Relaxed structures from a DFT study of the etch step ClF3(g) → ClF2 (near the surface, with no covalent bond to it) + F (on 1 S), where the ClF2 is held as an anion (ClF3 breaking its Cl-F bond) on monolayer WS2

They can include metastable forms, forms that only their symmetry keeps from distorting, and reference structures, such as a clean host or a free molecule. Many lattices were held, and may come from another functional. Learned potentials proposed many of the starting structures, and made any amorphous part.

A slab (1 Cl, 3 F, 32 S and 16 W atoms), relaxed in r2SCAN+rVV10 with the first atom held:
52
Lattice="12.6823 0 0 -6.3411 10.9832 0 0 0 20" pbc="T T F"
S 1.585 0.915 6
S 4.756 0.916 6
S 7.927 0.916 6
S 11.097 0.917 5.999
S -0.001 3.661 5.998
S 3.172 3.662 5.998
S 6.341 3.662 5.999
S 9.513 3.661 5.999
S -1.585 6.407 6
S 1.585 6.409 5.998
S 4.756 6.408 5.999
S 7.927 6.408 6
S -3.171 9.153 6
S 0 9.154 6
S 3.17 9.153 5.999
S 6.342 9.153 5.999
W 0 1.832 7.562
W 3.171 1.832 7.561
W 6.341 1.831 7.561
W 9.512 1.831 7.562
W -1.585 4.577 7.562
W 1.586 4.577 7.558
W 4.756 4.577 7.561
W 7.927 4.577 7.561
W -3.171 7.323 7.561
W 0 7.323 7.561
W 3.17 7.323 7.56
W 6.341 7.323 7.561
W -4.756 10.067 7.561
W -1.586 10.069 7.561
W 1.585 10.069 7.561
W 4.756 10.068 7.559
S 1.586 0.916 9.119
S 4.756 0.916 9.123
S 7.926 0.917 9.123
S 11.096 0.913 9.121
S 0.002 3.664 9.121
S 3.17 3.663 9.122
S 6.341 3.662 9.123
S 9.511 3.662 9.123
S -1.586 6.407 9.123
S 1.585 6.407 9.122
S 4.755 6.408 9.122
S 7.926 6.407 9.123
S -3.171 9.153 9.123
S 0 9.154 9.123
S 3.171 9.154 9.122
S 6.34 9.154 9.123
F 0.388 1.58 11.795
F 11.07 2.764 11.861
Cl -0.572 2.035 13.03
F 0.541 1.273 14.089

A slab (1 Cl, 3 F, 32 S and 16 W atoms), relaxed in r2SCAN+rVV10 with the first atom held:
52
Lattice="12.6823 0 0 -6.3411 10.9832 0 0 0 20" pbc="T T F"
S 1.585 0.915 6
S 4.785 0.903 5.946
S 3.18 3.672 5.95
S -3.146 9.135 5.95
S 7.943 0.91 5.962
S 11.101 0.918 5.966
S 0 3.658 5.97
S 6.347 3.655 5.951
S 9.529 3.654 5.958
S -1.572 6.395 5.966
S 1.591 6.403 5.965
S 4.763 6.406 5.958
S 7.937 6.409 5.954
S 0.015 9.144 5.964
S 3.178 9.15 5.964
S 6.34 9.142 5.953
W 6.358 1.823 7.517
W 9.519 1.828 7.532
W 3.236 1.852 7.51
W -1.578 4.572 7.538
W 1.591 4.569 7.524
W 4.764 4.577 7.516
W 7.936 4.573 7.504
W -3.154 7.313 7.521
W 0.008 7.315 7.528
W 3.18 7.317 7.522
W 6.346 7.319 7.519
W -4.74 10.004 7.516
W -1.571 10.061 7.52
W 1.596 10.066 7.526
W 4.765 10.069 7.523
W -0.042 1.855 7.559
S 1.63 0.896 8.906
S 4.789 0.907 9.085
S 7.936 0.913 9.09
S 11.074 0.906 9.107
S 0.001 3.683 9.114
S 3.185 3.672 9.088
S 6.357 3.661 9.074
S 9.502 3.666 9.085
S -1.577 6.401 9.094
S 1.595 6.401 9.087
S 4.766 6.402 9.082
S 7.935 6.394 9.077
S -3.143 9.13 9.088
S 0.013 9.148 9.087
S 3.18 9.148 9.086
S 6.338 9.14 9.092
F 1.833 0.804 10.464
F 10.945 2.832 10.986
Cl -0.406 1.765 12.016
F 0.796 0.797 12.872

A slab (1 Cl, 3 F, 32 S and 16 W atoms), relaxed in r2SCAN+rVV10 with the first atom held:
52
Lattice="12.6823 0 0 -6.3411 10.9832 0 0 0 20" pbc="T T F"
S 1.585 0.915 6
S 4.756 0.915 5.999
S 7.928 0.917 5.997
S 11.099 0.918 6
S 0.001 3.663 6.001
S 3.169 3.661 5.998
S 6.344 3.663 5.996
S 9.514 3.663 6.001
S -1.582 6.408 6.002
S 1.587 6.407 6.002
S 4.757 6.407 5.997
S 7.928 6.408 6
S -3.169 9.153 6
S 0.001 9.155 6.002
S 3.172 9.154 6.009
S 6.343 9.154 6
W 0.001 1.832 7.562
W 3.171 1.831 7.561
W 6.342 1.833 7.558
W 9.512 1.831 7.563
W -1.584 4.578 7.563
W 1.586 4.576 7.563
W 4.757 4.576 7.557
W 7.927 4.577 7.561
W -3.17 7.322 7.562
W 0.002 7.324 7.564
W 3.175 7.313 7.565
W 6.341 7.322 7.561
W -4.754 10.068 7.562
W -1.585 10.069 7.562
W 1.58 10.076 7.565
W 4.765 10.074 7.562
S 1.586 0.915 9.123
S 4.758 0.918 9.122
S 7.923 0.925 9.123
S 11.099 0.92 9.125
S 0.001 3.661 9.125
S 3.173 3.661 9.123
S 6.341 3.662 9.121
S 9.512 3.662 9.125
S -1.585 6.408 9.125
S 1.585 6.405 9.126
S 4.762 6.398 9.122
S 7.926 6.407 9.124
S -3.17 9.153 9.124
S -0.002 9.154 9.126
S 3.174 9.155 9.107
S 6.346 9.152 9.125
F 9.27 0.03 11.931
F 4.561 7.941 11.94
Cl 3.733 9.471 11.891
F 4.158 9.701 13.458

A slab (1 Cl, 3 F, 32 S and 16 W atoms), relaxed in r2SCAN+rVV10 with the first atom held:
52
Lattice="12.6823 0 0 -6.3411 10.9832 0 0 0 20" pbc="T T F"
S 1.585 0.915 6
S 4.756 0.915 6.004
S 7.926 0.916 6.005
S 11.096 0.916 6.001
S -0.001 3.663 6.002
S 3.172 3.661 6.002
S 6.341 3.661 6.005
S 9.51 3.661 6.003
S -1.586 6.408 6.003
S 1.585 6.409 6.002
S 4.756 6.407 6.004
S 7.926 6.406 6.004
S -3.17 9.152 6.002
S 0 9.154 6.004
S 3.169 9.153 6.002
S 6.341 9.151 6.001
W 0 1.83 7.561
W 3.17 1.831 7.563
W 6.341 1.831 7.566
W 9.512 1.831 7.565
W -1.588 4.578 7.563
W 1.587 4.578 7.562
W 4.755 4.576 7.565
W 7.926 4.576 7.566
W -3.171 7.323 7.565
W -0.001 7.323 7.565
W 3.171 7.323 7.565
W 6.341 7.322 7.565
W -4.757 10.067 7.561
W -1.586 10.069 7.566
W 1.585 10.069 7.566
W 4.756 10.067 7.561
S 1.585 0.913 9.12
S 4.753 0.916 9.127
S 7.927 0.916 9.128
S 11.098 0.912 9.122
S 0 3.665 9.12
S 3.169 3.661 9.126
S 6.341 3.662 9.128
S 9.511 3.661 9.127
S -1.586 6.407 9.126
S 1.585 6.407 9.126
S 4.755 6.407 9.127
S 7.926 6.407 9.127
S -3.173 9.154 9.126
S -0.001 9.153 9.127
S 3.172 9.154 9.126
S 6.341 9.154 9.125
F 11.122 2.295 12.08
Cl 0.139 2.042 12.173
F 1.812 1.677 12.308
F -0.167 0.482 12.463

A slab (1 Cl, 3 F, 32 S and 16 W atoms), relaxed in r2SCAN+rVV10 with the first atom held:
52
Lattice="12.6823 0 0 -6.3411 10.9832 0 0 0 20" pbc="T T F"
S 1.585 0.915 6
S 4.757 0.918 5.999
S 7.929 0.916 5.999
S 11.099 0.917 6.001
S 0.002 3.661 6
S 3.171 3.662 5.999
S 6.343 3.663 5.998
S 9.513 3.661 6
S -1.584 6.409 5.999
S 1.586 6.409 6
S 4.757 6.41 6
S 7.928 6.409 6
S -3.17 9.154 6
S 0.003 9.154 6
S 3.172 9.156 6.001
S 6.344 9.155 6.002
W 0.001 1.831 7.563
W 3.169 1.832 7.561
W 6.345 1.833 7.559
W 9.513 1.831 7.562
W -1.584 4.577 7.56
W 1.586 4.577 7.56
W 4.757 4.577 7.559
W 7.927 4.577 7.561
W -3.169 7.323 7.561
W 0.001 7.323 7.561
W 3.171 7.324 7.561
W 6.343 7.324 7.561
W -4.754 10.07 7.564
W -1.584 10.068 7.56
W 1.587 10.07 7.563
W 4.757 10.069 7.563
S 1.586 0.916 9.126
S 4.758 0.918 9.113
S 7.927 0.916 9.124
S 11.097 0.915 9.124
S 0 3.663 9.122
S 3.171 3.663 9.122
S 6.341 3.662 9.122
S 9.513 3.662 9.121
S -1.584 6.406 9.123
S 1.586 6.407 9.122
S 4.756 6.407 9.121
S 7.927 6.407 9.122
S -3.168 9.152 9.123
S 0.001 9.152 9.123
S 3.171 9.153 9.123
S 6.343 9.153 9.124
F -3.084 10.883 12.123
F 5.073 1.315 12.331
Cl -1.381 10.688 12.254
F 0.33 10.63 12.384
